Relaxed point defects in TiNbTaC3 (Imm2)

Each is one defect in a periodic cell, named by the atoms that it adds and removes. Nearby atoms may have rearranged, and its site needn't be the most stable one. Unless it was free, the lattice is the bulk crystal's, which may come from another functional.

One interstitial H atom (C6HNb2Ta2Ti2), relaxed in r2SCAN with the lattice free:
13
Lattice="3.1698 4.4709 0.0218 1.5801 -2.2553 -4.7196 -1.586 2.213 -4.7017" pbc="T T T"
Ta 1.594 2.128 -7.865
C -0.017 2.215 -6.316
Nb 3.134 4.295 -6.28
C 3.155 2.186 -6.248
H -0.012 1.65 -5.348
C 1.57 -0.036 -4.685
C 1.577 4.425 -4.681
Ti 1.684 2.2 -4.628
Ti 4.636 2.236 -4.65
C -0.007 2.199 -3.179
C 3.159 2.2 -3.155
Ta 3.145 4.48 -3.155
Nb 1.587 2.286 -1.53
